Relaxed structures: amorphous SiO2/HfO2 with an oxide layer of 75% Dy and 25% Ga

Each slab has the added oxide between SiO2 below and HfO2 above. Learned potentials melted, quenched and relaxed it. DFT then relaxed only its middle, for up to 12 steps.

A slab (Dy6Ga2Hf24O108Si24), relaxed in r2SCAN:
164
Lattice="10.5 0 0 0 10.5 0 0 0 30" pbc="T T F"
O 2.996 5.014 5.479
O 5.246 6.572 5.819
O 5.366 3.873 5.879
Si 4.455 5.193 6.181
O 0.257 4.085 6.443
O 7.318 8.254 6.414
Si 1.819 4.564 6.546
O 7.016 1.911 6.618
O 10.146 8.079 6.768
Si 5.887 7.631 6.904
O 3.101 0.407 7
Si 5.922 2.995 7.139
O 2.465 3.141 7.067
O 1.563 6.036 7.209
O 4.772 8.794 7.157
Si 8.675 8.676 7.252
O 8.685 10.321 7.3
Si 0.922 7.451 7.648
O 2.119 8.527 7.586
Si 8.118 1.306 7.652
Si 3.167 1.871 7.747
Si 3.418 9.474 7.733
O 9.255 2.443 7.763
O 4.248 5.209 7.839
O 4.739 2.2 7.896
Si 10.026 3.853 7.896
O 6.521 4.073 8.23
O 9.201 5.213 8.297
O 6.17 6.789 8.277
Si 5.619 5.339 8.75
O 8.483 7.932 8.677
O 7.323 1.287 9.067
O 0.644 3.569 9.05
O 0.328 7.123 9.142
O 2.486 1.594 9.203
Si 9.276 6.598 9.195
O 3.622 9.763 9.335
Si 1.38 2.493 10.016
O 5.463 5.489 10.358
O 6.055 9.868 10.418
Si 6.987 0.705 10.522
O 8.928 6.353 10.714
Si 4.483 9.47 10.675
O 0.342 1.433 10.763
O 8.488 0.04 10.982
O 2.111 3.499 11.03
O 4.333 7.878 11.081
O 6.392 1.847 11.432
Si 5.394 6.692 11.557
Dy 8.566 8.206 11.678
O 3.924 0.026 11.768
Si 9.834 0.638 11.753
O 6.665 7.525 11.972
O 10.403 9.719 12.399
Si 2.07 3.684 12.649
Dy 5.777 3.452 12.739
O 5.161 5.668 12.811
O 3.301 2.475 12.915
O 9.23 1.475 12.95
O 8.028 3.919 13.037
O 2.446 5.278 12.975
Si 3.412 0.812 13.084
O 0.636 3.481 13.252
O 1.972 0.182 13.435
O 1.499 7.857 13.382
O 9.08 7.336 13.524
Si 0.971 9.388 13.688
Si 8.364 2.527 13.784
Dy 9.78 5.216 13.796
Si 2.174 6.504 14.079
O 6.875 1.994 14.159
O 4.364 0.515 14.335
O 4.749 3.958 14.71
Ga 4.918 5.838 14.737
O 6.915 9.339 14.719
O 3.526 6.969 14.769
O 9.271 2.847 15.11
Hf 7.809 7.535 15.095
O 1.147 5.832 15.174
O 0.565 9.653 15.204
Hf 6.079 0.51 15.348
O 8.681 5.641 15.495
O 6.248 6.478 15.737
O 2.516 2.615 15.806
Si 3.97 3.289 16.019
O 8.154 0.795 16.173
Dy 1.758 0.668 16.358
Si 9.126 2.028 16.507
O 4.98 2.117 16.566
O 8.508 8.137 16.848
O 3.694 4.68 16.876
Hf 1.367 5.347 17.249
Ga 7.806 9.761 17.243
O 10.498 1.579 17.261
O 6.029 10.276 17.268
O 8.601 3.074 17.625
Dy 8.098 5.382 17.554
O 10.231 6.238 17.759
O 2.765 0.338 18.292
O 2.522 6.437 18.307
O 6.313 4.374 18.391
Dy 4.79 1.184 18.591
O 1.072 3.894 18.739
O 8.81 10.084 18.709
Hf 4.507 5.207 18.785
O 3.915 3.239 19.02
Hf 9.935 2.68 19.225
O 7.861 6.909 19.171
Hf 9.727 7.883 19.163
O 4.863 7.079 19.252
O 1.001 8.949 19.384
O 6.429 1.68 19.903
O 8.82 4.274 19.863
O 0.97 1.724 20.179
Hf 6.988 3.615 20.238
Hf 2.201 7.16 20.196
O 6.152 9.263 20.233
Hf 2.091 10.448 20.177
Hf 2.421 3.247 20.255
O 0.333 6.665 20.252
Hf 7.661 10.497 20.316
Hf 6.408 7.282 20.424
O 3.144 5.233 20.61
O 8.844 1.76 20.716
O 5.906 5.196 20.749
O 3.481 1.528 20.76
O 3.234 8.841 20.787
O 8.832 8.764 20.833
O 2.252 0.009 22.398
O 7.503 0.009 22.387
O 2.253 3.487 22.397
O 7.504 3.486 22.389
O 2.266 6.997 22.393
O 7.517 6.997 22.384
O 4.781 -0.001 22.593
O 10.033 -0.001 22.594
O 4.782 3.492 22.593
O 10.034 3.492 22.595
O 4.792 6.997 22.581
O 10.044 6.996 22.584
Hf 3.665 1.746 22.884
Hf 8.917 1.745 22.877
Hf 3.677 5.245 22.875
Hf 8.929 5.244 22.871
Hf 3.677 8.747 22.877
Hf 8.929 8.746 22.869
Hf 1.008 3.492 23.984
Hf 6.26 3.492 23.977
Hf 1.015 6.994 23.978
Hf 6.266 6.995 23.969
Hf 1.007 10.497 23.985
Hf 6.26 10.498 23.976
O 2.311 5.245 24.348
O 7.561 5.244 24.339
O 2.311 8.748 24.349
O 7.562 8.749 24.338
O 2.303 1.748 24.366
O 5.112 1.747 24.406
O 7.554 1.747 24.357
O 10.359 1.745 24.407
O 10.37 5.248 24.402
O 5.121 5.25 24.397
O 5.123 8.743 24.399
O 10.369 8.742 24.4

A slab (Dy6Ga2Hf24O108Si24), relaxed in r2SCAN:
164
Lattice="10.5 0 0 0 10.5 0 0 0 29" pbc="T T F"
O 10.183 8.895 5.222
O 0.717 1.18 5.446
O 9.416 6.224 5.494
O 10.373 3.712 5.571
O 7.665 4.291 5.843
O 4.187 0.811 5.94
Si 0.645 10.102 5.918
O 5.076 3.48 5.985
Si 9.2 7.764 5.988
O 7.568 8.087 6.042
O 2.51 2.918 6.122
Si 9.216 4.729 6.147
O 2.205 9.547 6.073
Si 0.905 2.618 6.248
O 4.89 8.663 6.395
Si 3.995 2.358 6.514
Si 6.223 4.49 6.591
O 5.842 6.102 6.553
Si 3.746 9.859 6.614
Si 6.169 7.696 6.851
O 10.27 10.38 7.251
O 9.73 7.758 7.523
O 9.373 4.705 7.777
O 0.59 2.769 7.868
O 4.166 2.169 8.135
O 6.368 3.982 8.119
O 3.679 10.112 8.234
Si 9.988 9.17 8.265
O 6.127 0.39 8.416
O 6.428 7.874 8.475
Si 10.389 3.931 8.79
Si 4.596 0.791 8.897
O 0.977 9.071 8.885
O 8.571 9.499 8.942
O 8.247 1.642 9.236
Si 7.484 0.19 9.338
O 1.018 4.994 9.276
Si 6.203 4.223 9.695
O 5.747 5.743 9.936
Si 6.306 7.26 9.98
O 10.063 3.192 10.156
Si 8.578 2.696 10.417
O 7.703 4.068 10.376
O 4.21 0.754 10.532
O 5.37 3.127 10.478
Si 1.075 8.719 10.474
O 0.704 7.129 10.64
Si 1.147 5.575 10.747
O 5.076 8.036 10.706
O 7.061 0.014 10.871
O 7.641 7.397 10.856
O 2.603 8.758 10.993
O 10.328 9.314 11.291
O 2.606 5.308 11.368
Si 3.937 8.274 11.768
O 8.42 2.096 11.885
O 10.478 5.231 11.866
Si 3.729 0.562 12.078
Dy 9.303 7.176 12.079
Dy 6.23 2.333 12.256
O 2.15 0.413 12.398
O 1.317 2.828 12.443
Dy 8.624 10.413 12.433
O 4.396 9.618 12.636
Si 3.16 5.564 12.883
O 3.658 7.115 12.858
O 4.293 1.638 13.147
Si 1.225 1.447 13.221
O 4.449 4.605 13.209
Ga 0.595 4.229 13.279
O 10.253 0.887 13.533
O 6.886 0.652 13.557
O 8.429 6.054 13.81
O 9.537 8.612 13.775
O 6.854 3.922 13.919
O 1.964 5.271 13.94
Ga 5.809 9.9 14.217
O 9.631 3.63 14.294
Si 8.321 4.592 14.422
Si 5.414 4.604 14.517
O 6.752 8.38 14.46
O 1.638 1.759 14.818
O 5.613 6.044 15.118
Si 9.722 8.999 15.307
Dy 3.666 1.777 15.525
O 4.712 10.403 15.546
Dy 10.055 1.567 15.638
O 4.85 3.651 15.692
Hf 7.222 7.037 15.743
O 8.742 10.299 15.691
O 0.718 9.432 15.819
O 8.142 4.908 15.979
O 9.102 7.947 16.416
O 6.651 8.341 17.32
O 2.964 0.569 17.449
O 10.158 3.022 17.409
O 3.027 3.102 17.475
O 6.728 0.497 17.643
O 6.579 5.785 17.64
O 3.045 8.394 17.551
Dy 4.85 9.66 17.649
O 10.133 0.329 17.708
O 6.641 3.242 17.705
O 3.065 5.594 17.67
Hf 1.496 9.663 17.695
Hf 8.249 9.725 17.743
Hf 4.845 4.344 17.844
O 10.181 5.546 17.754
Hf 8.349 4.363 17.949
Hf 1.383 4.368 18.032
O 1.056 8.157 18.989
Hf 3.123 7.039 19.074
O 8.448 8.159 19.12
Hf 3.097 1.749 19.153
Hf 10.12 1.719 19.192
Hf 6.603 1.795 19.165
Hf 10.045 6.907 19.214
Hf 6.564 7.081 19.154
O 4.789 2.947 19.309
O 4.875 8.118 19.326
O 1.334 2.936 19.429
O 8.448 2.88 19.379
O 1.429 0.355 19.568
O 8.374 0.35 19.592
O 4.805 0.453 19.557
O 1.394 5.649 19.642
O 4.855 5.617 19.555
O 8.306 5.612 19.611
O 3.104 1.524 21.268
O 6.604 1.521 21.268
O 10.11 1.526 21.27
O 3.103 6.773 21.266
O 6.607 6.77 21.264
O 10.115 6.776 21.267
O 3.101 4.246 21.465
O 6.603 4.244 21.461
O 10.104 4.246 21.461
O 3.105 9.496 21.468
O 6.604 9.494 21.462
O 10.106 9.496 21.466
Hf 4.852 5.358 21.747
Hf 8.353 5.358 21.749
Hf 1.355 0.111 21.754
Hf 4.854 0.11 21.753
Hf 8.354 0.108 21.753
Hf 1.353 5.363 21.75
Hf 3.1 2.773 22.853
Hf 6.601 2.772 22.853
Hf 10.104 2.775 22.854
Hf 3.105 8.022 22.853
Hf 6.604 8.02 22.851
Hf 10.107 8.024 22.855
O 1.354 1.482 23.226
O 4.852 1.477 23.226
O 8.35 1.477 23.224
O 1.354 6.73 23.227
O 4.855 6.725 23.22
O 8.355 6.727 23.22
O 1.35 3.924 23.28
O 4.853 3.918 23.274
O 8.352 3.919 23.276
O 1.356 9.172 23.283
O 4.856 9.167 23.278
O 8.353 9.168 23.279

A slab (Dy6Ga2Hf24O108Si24), relaxed in r2SCAN:
164
Lattice="10.5 0 0 0 10.5 0 0 0 29" pbc="T T F"
O 1.71 0.561 5.182
O 2.025 3.406 5.31
O 8.828 3.955 5.621
O 2.77 6.049 5.572
O 9.518 6.581 5.562
O 4.935 7.755 5.685
O 2.35 8.626 5.69
O 10.242 9.147 5.656
Si 1.447 2 5.903
O 10.325 1.927 6.026
Si 1.227 9.735 6.025
O 7.623 1.511 6.13
Si 3.375 7.465 6.14
O 7.717 8.217 6.236
Si 2.111 4.739 6.286
Si 9.323 7.994 6.344
Si 8.882 2.516 6.398
Si 9.522 5.212 6.404
Si 6.15 8.318 6.656
O 5.924 9.937 6.749
O 0.576 4.932 6.784
Si 6.875 0.625 7.297
O 2.175 1.933 7.36
O 3.033 4.495 7.581
O 1.116 10.161 7.615
O 8.635 5.38 7.772
O 3.365 7.484 7.766
O 9.944 7.774 7.85
O 8.842 2.826 7.995
O 5.944 7.46 8.036
O 8.086 10.448 8.142
O 5.98 1.523 8.289
Si 1.67 0.915 8.512
Si 8.258 4.146 8.747
Si 4.543 7.228 8.855
O 0.254 1.618 8.955
O 6.67 3.954 8.97
Si 3.403 4.397 9.133
O 4.313 3.101 9.335
Si 5.829 2.669 9.426
O 4.199 5.776 9.525
Si 9.827 7.758 9.47
Si 8.418 10.296 9.77
O 2.498 1.081 9.88
O 8.541 6.87 9.945
O 4.532 8.43 9.946
O 9.689 9.319 9.887
O 9.26 3.816 10.032
O 2.146 3.872 10.039
Si 9.927 2.321 10.142
O 0.549 7.205 10.393
O 8.788 1.202 10.526
O 7.285 9.627 10.737
Si 2.118 2.42 10.812
O 6.261 2.468 10.956
O 7.254 4.999 11.28
O 0.551 2.345 11.352
Si 8.268 6.202 11.418
Si 4.318 8.984 11.461
O 4.337 0.105 11.634
Si 0.48 6.587 11.92
O 9.658 5.658 12.047
O 3.013 8.305 12.048
O 3.079 2.359 12.094
Si 6.783 3.607 12.062
O 1.767 5.633 12.212
Si 7.126 8.908 12.21
O 7.849 7.46 12.344
O 5.565 8.526 12.406
Si 3.927 1.144 12.832
O 5.534 4.254 12.838
O 7.923 2.922 12.918
Ga 2.701 6.985 13.194
O 0.537 7.517 13.246
Dy 9.118 1.228 13.547
O 7.647 9.777 13.459
O 5.106 1.797 13.721
O 2.973 0.36 13.884
Dy 1.366 4.371 14.114
O 3.59 5.542 14.081
O 0.19 10.397 14.278
O 0.042 2.721 14.389
Hf 4.71 3.71 14.499
O 2.854 3.009 14.826
O 2.594 7.865 14.876
Dy 1.393 1.354 15.28
Dy 0.411 8.56 15.309
Dy 3.831 9.614 15.404
O 8.359 0.789 15.617
Dy 7.201 9.073 15.606
O 6.503 3.371 15.669
O 5.202 7.891 15.679
Ga 6.829 1.652 15.87
Hf 3.746 6.5 15.919
O 5.652 0.208 16.027
O 1.69 5.372 16.009
O 4.834 4.891 16.303
O 1.917 9.922 16.427
O 9.123 9.096 16.524
Hf 6.363 4.485 17.463
O 0.336 7.212 17.607
O 0.345 1.166 17.683
O 3.679 1.495 17.768
O 7.113 1.601 17.785
O 7.079 6.265 17.785
O 3.206 6.588 17.821
Hf 8.848 0.283 17.899
Hf 1.253 5.439 17.934
O 6.84 9.36 18.077
Hf 5.488 0.368 18.196
O 3.977 9.417 18.241
Hf 2.173 0.123 18.293
O 10.173 4.203 18.273
O 2.125 3.833 18.937
O 5.241 3.961 18.915
Hf 7.24 7.665 19.236
O 9.054 9.259 19.213
Hf 0.2 2.628 19.309
Hf 3.742 2.799 19.424
Hf 3.445 7.77 19.379
Hf -0.001 7.934 19.416
O 1.728 9.108 19.452
O 9.125 1.437 19.631
O 5.35 7.133 19.8
O 5.143 1.241 19.901
O 1.918 1.445 19.85
O 1.731 6.559 19.854
O 8.896 6.698 19.869
O 0.096 2.631 21.496
O 3.602 2.627 21.502
O 7.102 2.634 21.507
O 0.101 7.877 21.492
O 3.611 7.875 21.497
O 7.117 7.882 21.501
O 0.104 0.103 21.686
O 3.609 0.1 21.689
O 7.107 0.104 21.697
O 0.106 5.348 21.694
O 3.607 5.348 21.698
O 7.106 5.354 21.704
Hf 1.855 1.215 21.975
Hf 5.357 1.218 21.988
Hf 8.855 1.222 21.981
Hf 1.856 6.461 21.979
Hf 5.357 6.466 21.986
Hf 8.86 6.47 21.983
Hf 0.103 3.878 23.086
Hf 3.603 3.877 23.09
Hf 7.104 3.884 23.094
Hf 0.107 9.13 23.076
Hf 3.609 9.129 23.08
Hf 7.112 9.132 23.086
O 1.857 7.833 23.445
O 1.848 2.581 23.451
O 5.35 2.584 23.463
O 8.855 2.588 23.459
O 1.854 5.024 23.513
O 5.351 5.027 23.518
O 8.857 5.032 23.515
O 5.362 7.834 23.456
O 8.867 7.838 23.458
O 1.858 10.275 23.5
O 5.357 10.275 23.51
O 8.86 10.281 23.508

A slab (Dy6Ga2Hf24O108Si24), relaxed in r2SCAN:
164
Lattice="10.5 0 0 0 10.5 0 0 0 29" pbc="T T F"
O 8.546 9.016 5.148
O 9.991 1.163 5.345
O 8.214 6.169 5.378
O 1.482 3.083 5.773
O 9.409 3.753 5.791
Si 7.879 7.685 5.911
Si 9.007 10.452 5.899
O 6.736 4.058 5.974
O 7.59 0.715 6.116
Si 10.462 2.546 6.134
O 2.165 5.665 6.057
O 6.249 7.796 6.067
Si 8.198 4.75 6.22
O 4.088 3.887 6.394
O 3.49 7.952 6.36
Si 2.477 4.132 6.541
O 5.176 10.099 6.583
Si 4.969 8.501 6.805
Si 5.566 3.624 7.022
Si 2.273 7.023 6.955
O 0.841 7.789 7.004
Si 6.334 0.602 7.135
O 9.816 9.944 7.225
O 5.664 2.043 7.335
O 8.616 7.689 7.349
O 10.492 2.224 7.717
Si 10.016 8.405 7.725
O 8.33 4.993 7.837
O 2.137 4.033 8.126
O 5.89 4.426 8.421
O 4.992 8.235 8.394
O 6.987 0.029 8.5
O 2.608 6.528 8.48
Si 1.198 2.854 8.723
O 2.661 9.502 9.041
O 2.272 1.688 9.107
Si 7.31 4.896 9.101
O 10.146 8.149 9.326
Si 3.959 8.666 9.546
O 7.154 6.417 9.636
Si 1.947 0.257 9.79
O 0.362 0.268 9.93
Si 6.511 10.27 9.996
O 0.531 3.556 10.067
O 5.005 9.87 10.234
O 7.396 3.83 10.412
O 7.6 9.117 10.528
O 7.004 1.101 10.832
Si 7.499 7.461 10.799
Si 10.373 7.525 10.777
O 0.812 6.215 10.884
O 3.833 7.779 10.906
O 2.742 0.135 11.233
Si 0.949 4.627 11.198
Dy 9.395 0.278 11.362
O 8.925 7.023 11.382
Si 7.228 2.614 11.51
O 2.432 4.322 11.81
O 0.218 8.751 11.795
O 6.358 7.369 11.913
Si 4.762 7.384 12.145
O 8.662 2.327 12.165
O 10.47 4.409 12.525
O 0.945 1.328 12.577
O 4.398 5.888 12.578
Si 2.387 0.635 12.68
O 6.02 2.747 12.685
Si 3.153 5.031 13.089
O 3.666 1.467 13.334
O 4.623 8.338 13.468
O 9.281 0.088 13.622
Dy 10.172 2.527 13.817
Si 4.808 2.586 13.795
Ga 0.26 5.602 13.899
O 2.063 5.886 13.941
Dy 0.281 9.082 13.891
O 2.271 10.005 13.89
O 3.906 3.906 14.002
O 9.766 7.095 14.238
Si 5.328 8.143 14.909
O 6.94 8.664 14.884
O 8.379 2.365 15.154
O 5.112 2.003 15.317
O 10.207 4.566 15.303
Dy 8.108 0.276 15.47
O 5.265 6.649 15.524
Dy 3.175 0.604 15.581
O 1.052 1.794 15.58
Hf 8.384 7.427 15.659
O 9.635 9.142 15.846
O 7.634 5.591 15.948
O 4.623 9.194 15.937
Ga 8.457 3.954 15.985
Hf 5.823 5.733 17.255
O 1.665 0.153 17.434
O 9.506 0.537 17.429
Hf 0.454 2.058 17.446
O 6.995 3.674 17.389
O 9.488 7.253 17.4
O 1.548 7.599 17.428
O 6.959 7.675 17.425
O 6.815 0.375 17.46
O 4.287 0.553 17.541
O 9.586 3.647 17.494
O 1.746 3.719 17.455
Dy 0.413 5.515 17.528
Hf 0.142 9.129 17.709
Hf 5.505 2.238 17.805
O 4.522 4.183 17.818
Hf 5.444 9.17 17.903
O 4.508 7.093 18.116
Hf 2.895 3.791 19.023
Hf 2.772 7.541 19.014
Hf 2.874 0.425 19.076
Hf 8.178 0.441 19.062
Hf 8.257 3.813 19.098
Hf 8.186 7.278 19.068
O 9.254 9.119 19.165
O 4.075 2.159 19.312
O 9.37 5.559 19.256
O 6.77 5.674 19.292
O 3.986 9.233 19.285
O 1.525 2.083 19.396
O 9.257 2.103 19.44
O 1.914 5.65 19.375
O 6.709 2.131 19.466
O 1.448 9.171 19.513
O 6.729 9.172 19.534
O 2.64 0.388 21.153
O 7.893 0.39 21.162
O 2.639 3.892 21.155
O 7.889 3.893 21.162
O 2.641 7.39 21.153
O 7.892 7.389 21.16
O 0.111 3.894 21.35
O 0.113 0.395 21.352
O 5.365 0.397 21.352
O 5.364 3.896 21.353
O 0.114 7.394 21.352
O 5.365 7.396 21.354
Hf 1.227 2.146 21.637
Hf 6.479 2.146 21.644
Hf 1.228 5.644 21.638
Hf 6.48 5.645 21.646
Hf 1.229 9.144 21.638
Hf 6.481 9.146 21.645
Hf 3.892 0.394 22.738
Hf 9.145 0.394 22.745
Hf 3.892 3.894 22.739
Hf 9.145 3.894 22.744
Hf 3.892 7.394 22.739
Hf 9.144 7.394 22.744
O 2.597 2.143 23.108
O 7.849 2.146 23.117
O 2.599 5.646 23.109
O 7.85 5.646 23.12
O 2.599 9.142 23.111
O 7.851 9.142 23.119
O 5.038 2.145 23.166
O 10.29 2.145 23.166
O 5.039 5.644 23.167
O 10.292 5.643 23.164
O 5.039 9.147 23.166
O 10.291 9.146 23.165

A slab (Dy6Ga2Hf24O108Si24), relaxed in r2SCAN:
164
Lattice="10.5 0 0 0 10.5 0 0 0 29" pbc="T T F"
O 1.194 2.421 5.17
O 9.444 0.815 5.529
O 3.773 2.955 5.595
O 1.853 4.984 5.552
O 1.628 7.661 5.647
O 5.391 8.342 5.803
O 7.312 9.922 5.828
O 5.031 0.62 5.943
Si 2.246 3.444 5.887
O 3.962 6.274 5.873
O 1.341 10.381 5.948
Si 0.433 1.247 5.991
O 9.752 8.802 6.118
Si 2.404 6.354 6.242
O 6.418 5.698 6.375
Si 0.856 8.887 6.386
Si 5.823 9.786 6.417
Si 8.786 10.09 6.381
Si 4.861 2.137 6.502
O 6.269 3.005 6.514
Si 5.295 6.881 6.517
Si 6.443 4.4 7.367
O 0.125 1.775 7.495
O 2.088 3.343 7.486
O 2.34 6.485 7.871
O 1.108 8.76 7.983
O 5.719 9.681 8.046
O 8.699 10.322 7.996
O 4.353 1.982 8.053
O 5.27 7.155 8.119
O 5.158 4.375 8.362
O 7.704 4.504 8.398
Si 0.986 2.712 8.475
Si 1.553 7.498 8.885
Si 5.941 8.342 8.975
O 0.121 3.906 9.122
Si 4.838 2.986 9.203
O 7.565 8.294 9.249
Si 8.956 4.015 9.398
Si 8.426 9.684 9.459
O 0.383 6.673 9.574
O 1.54 1.813 9.693
O 6.215 2.435 9.748
O 8.702 2.542 10.003
O 2.417 8.308 9.994
O 7.517 0.197 10.36
O 3.782 2.86 10.424
O 5.239 8.665 10.389
O 9.755 9.447 10.375
Si 7.391 1.818 10.635
O 9.01 5.148 10.551
Si 2.579 1.873 10.92
Si 10.425 5.892 10.92
O 2.925 0.278 11.256
Si 2.511 9.181 11.337
O 1.155 4.972 11.439
O 6.32 6.917 11.97
O 9.992 6.93 12.046
Si 5.298 8.172 11.957
Si 9.953 9.515 12.015
O 7.154 1.984 12.184
O 3.585 8.229 12.189
O 1.095 9.095 12.217
O 2.032 2.612 12.268
Ga 8.134 6.994 12.45
O 9.678 0.467 12.689
O 8.608 8.808 12.708
Si 1.666 4.17 12.77
Dy 7.357 0.15 13.235
O 5.765 9.141 13.156
O 2.879 5.014 13.407
O 8.232 5.686 13.678
O 0.429 4.024 13.812
Dy 2.265 7.502 14.037
Dy 10.088 2.025 14.328
O 5.301 1.007 14.614
O 4.083 6.765 14.838
O 3.162 9.359 14.817
O 1.296 1.021 14.853
O 6.165 4.485 14.942
Hf 3.214 0.886 14.974
Si 7.379 5.58 15.001
O 7.772 1.812 15.056
Hf 4.174 4.756 15.098
O 3.235 2.987 15.318
O 1.178 6.372 15.535
Dy 5.163 8.507 15.542
O 6.803 6.946 15.649
Si 6.471 1.056 15.704
Ga 0.059 4.931 15.694
O 6.979 10.008 15.81
O 10.118 3.192 16.183
O 8.563 5.271 16.186
O 3.455 0.787 16.929
O 3.665 5.052 17.036
Dy 7.98 3.127 17.133
O 6.133 1.558 17.219
Dy 2.136 2.893 17.33
O 3.559 8.242 17.399
O 0.999 4.874 17.544
O 8.74 8.275 17.544
O 8.739 1.074 17.563
O 1.037 8.26 17.584
O 6.15 8.328 17.647
O 1.009 1.032 17.703
O 6.489 4.79 17.699
Hf 2.272 6.538 17.732
Hf 7.443 6.635 17.741
Hf 2.251 9.914 17.942
Hf 7.69 9.928 17.926
O 3.812 2.966 18.78
O 9.067 3.176 18.994
Hf 4.993 4.675 19
O 9.068 6.263 18.951
Hf 10.113 1.274 19.087
Hf 5.011 1.356 19.068
Hf 4.814 8.211 19.131
Hf 10.162 8.189 19.075
Hf 10.343 4.676 19.199
O 3.757 6.422 19.202
O 3.799 10.079 19.26
O 9.091 9.933 19.413
O 1.054 2.982 19.55
O 1.102 6.527 19.529
O 6.305 6.599 19.523
O 6.348 10.154 19.474
O 6.205 2.945 19.594
O 1.087 9.876 19.605
O 5.153 1.251 21.208
O 10.403 1.252 21.206
O 5.152 4.754 21.207
O 10.402 4.754 21.205
O 5.151 8.251 21.205
O 10.402 8.254 21.205
O 2.431 1.245 21.402
O 7.68 1.246 21.403
O 2.43 4.744 21.402
O 7.681 4.744 21.404
O 2.43 8.245 21.402
O 7.68 8.245 21.401
Hf 1.318 2.995 21.69
Hf 6.568 2.996 21.691
Hf 1.318 6.495 21.688
Hf 6.567 6.495 21.69
Hf 1.317 9.995 21.691
Hf 6.567 9.994 21.69
Hf 3.903 1.244 22.792
Hf 9.154 1.246 22.792
Hf 3.902 4.744 22.791
Hf 9.154 4.745 22.79
Hf 3.903 8.243 22.79
Hf 9.153 8.245 22.791
O 2.757 2.994 23.217
O 5.198 2.999 23.163
O 8.008 2.995 23.219
O 10.449 3 23.16
O 2.758 6.494 23.214
O 5.198 6.5 23.163
O 8.009 6.495 23.216
O 10.449 6.5 23.161
O 2.758 9.994 23.216
O 5.199 9.997 23.162
O 8.008 9.995 23.215
O 10.449 10 23.164

A slab (Dy6Ga2Hf24O108Si24), relaxed in r2SCAN:
164
Lattice="10.5 0 0 0 10.5 0 0 0 29" pbc="T T F"
O 4.05 3.231 5.354
O 6.595 4.036 5.426
O 1.349 4.02 5.606
O 7.47 6.649 5.617
O 6.12 1.372 5.763
O 3.249 5.728 5.837
O 5.039 7.69 5.772
Si 5.555 2.891 5.938
O 9.084 4.483 6.025
O 6.96 9.418 5.973
Si 2.902 4.169 6.086
Si 7.578 5.099 6.191
Si 6.583 7.89 6.253
O 8.576 0.774 6.445
Si 0.034 3.964 6.591
Si 3.808 7.034 6.601
Si 7.029 0.372 6.699
O 2.605 8.134 6.71
O 0.534 10.145 6.942
O 0.008 2.388 6.978
Si 9.966 0.881 7.255
O 5.448 2.96 7.545
Si 1.488 8.949 7.596
O 2.979 3.756 7.677
O 6.995 5.216 7.726
O 0.316 5.029 7.782
O 6.71 7.757 7.877
O 4.504 6.445 7.975
O 0.514 7.755 8.152
O 6.599 0.377 8.324
Si 6.077 6.374 8.444
Si 4.164 3.02 8.502
O 2.411 9.719 8.682
O 9.461 0.794 8.785
Si 0.559 6.25 8.793
O 3.743 1.508 8.91
Si 3.532 0.007 9.506
O 1.93 5.978 9.607
O 4.911 9.605 9.586
O 4.422 3.867 9.841
O 9.803 6.148 9.826
Si 6.319 10.403 9.834
O 6.242 6.23 10.01
Si 9.251 0.089 10.237
O 7.775 9.852 10.301
O 10.488 9.565 10.431
O 9.563 3.692 11.049
O 3.227 0.31 11.073
O 5.863 0.946 11.095
Si 9.607 5.314 11.204
Si 1.932 6.134 11.222
Si 4.33 4.085 11.437
O 9.15 1.161 11.495
O 1.805 7.733 11.496
Si 6.565 5.972 11.579
O 3.157 5.202 11.793
O 8.171 5.756 11.802
Si 0.634 8.865 11.782
Si 4.381 1.031 11.948
O 0.609 5.474 11.914
O 5.775 4.569 11.965
O 4.016 2.631 12.127
Si 9.58 2.582 12.236
O 5.939 7.139 12.435
O 9.801 8.102 12.376
O 1.201 9.991 12.721
O 0.443 2.466 13.091
O 8.357 2.922 13.296
O 4.722 0.347 13.357
O 7.705 9.518 13.409
Dy 7.072 1.09 13.541
Si 8.965 8.548 13.699
O 10.024 5.241 14.186
Dy 1.569 4.087 14.271
Dy 6.176 7.985 14.34
Dy 0.797 0.458 14.513
O 8.261 7.31 14.505
O 3.771 4.561 14.71
O 10.135 8.873 14.794
O 8.992 0.873 14.851
O 5.774 2.064 15.036
Hf 8.851 4.061 15.148
Ga 5.321 3.803 15.211
O 6.923 4.719 15.281
O 2.305 2.092 15.409
O 1.559 6.185 15.357
Hf 10.203 6.863 15.569
Dy 4.103 0.62 15.674
O 2.207 9.783 15.753
O 5.844 9.588 15.889
O 0.194 3.423 15.977
O 5.454 6.799 16.02
Si 9.022 1.192 16.398
Dy 3.416 5.994 16.372
O 8.896 5.631 16.55
O 8.245 2.595 16.666
O 0.035 0.881 16.995
Hf 6.838 5.818 17.134
O 5.333 4.041 17.202
Hf 1.462 2.573 17.331
O 0.073 7.92 17.35
O 8.209 0.273 17.482
O 2.633 4.204 17.548
O 2.91 7.853 17.562
Hf 1.616 9.379 17.631
O 2.706 0.823 17.694
O 5.471 0.922 17.711
Hf 6.588 9.519 17.731
O 7.592 7.69 17.828
Hf 6.607 2.657 18.113
O 7.526 4.474 18.607
O 5.093 6.099 18.638
O 10.314 2.739 18.851
Hf 9.327 7.92 18.996
Hf 3.892 4.282 19.141
O 5.18 9.28 19.08
Hf 4 0.84 19.221
Hf 9.385 0.765 19.248
Hf 3.93 7.653 19.245
O 0.072 9.659 19.163
Ga 9.286 4.247 19.28
O 9.602 6.034 19.38
O 5.145 2.662 19.505
O 7.841 2.133 19.638
O 2.648 2.501 19.611
O 2.697 9.513 19.595
O 7.999 9.568 19.625
O 2.768 5.957 19.726
O 3.84 0.732 21.292
O 9.089 0.733 21.285
O 3.838 4.229 21.293
O 9.087 4.23 21.287
O 3.835 7.727 21.286
O 9.085 7.728 21.281
O 1.31 0.732 21.486
O 6.557 0.728 21.483
O 1.307 4.23 21.486
O 6.556 4.227 21.485
O 1.304 7.73 21.475
O 6.555 7.729 21.475
Hf 2.424 2.481 21.777
Hf 7.673 2.479 21.77
Hf 2.421 5.981 21.77
Hf 7.671 5.979 21.764
Hf 2.421 9.479 21.768
Hf 7.671 9.478 21.762
Hf 5.086 0.726 22.877
Hf 10.335 0.728 22.873
Hf 5.085 4.228 22.878
Hf 10.332 4.229 22.875
Hf 5.084 7.727 22.87
Hf 10.332 7.729 22.867
O 9.036 2.481 23.247
O 3.785 5.982 23.248
O 9.034 5.984 23.243
O 3.787 9.477 23.242
O 9.036 9.48 23.238
O 0.978 2.48 23.3
O 3.787 2.482 23.256
O 6.23 2.476 23.296
O 0.977 5.982 23.294
O 6.229 5.98 23.292
O 0.979 9.476 23.292
O 6.231 9.475 23.292
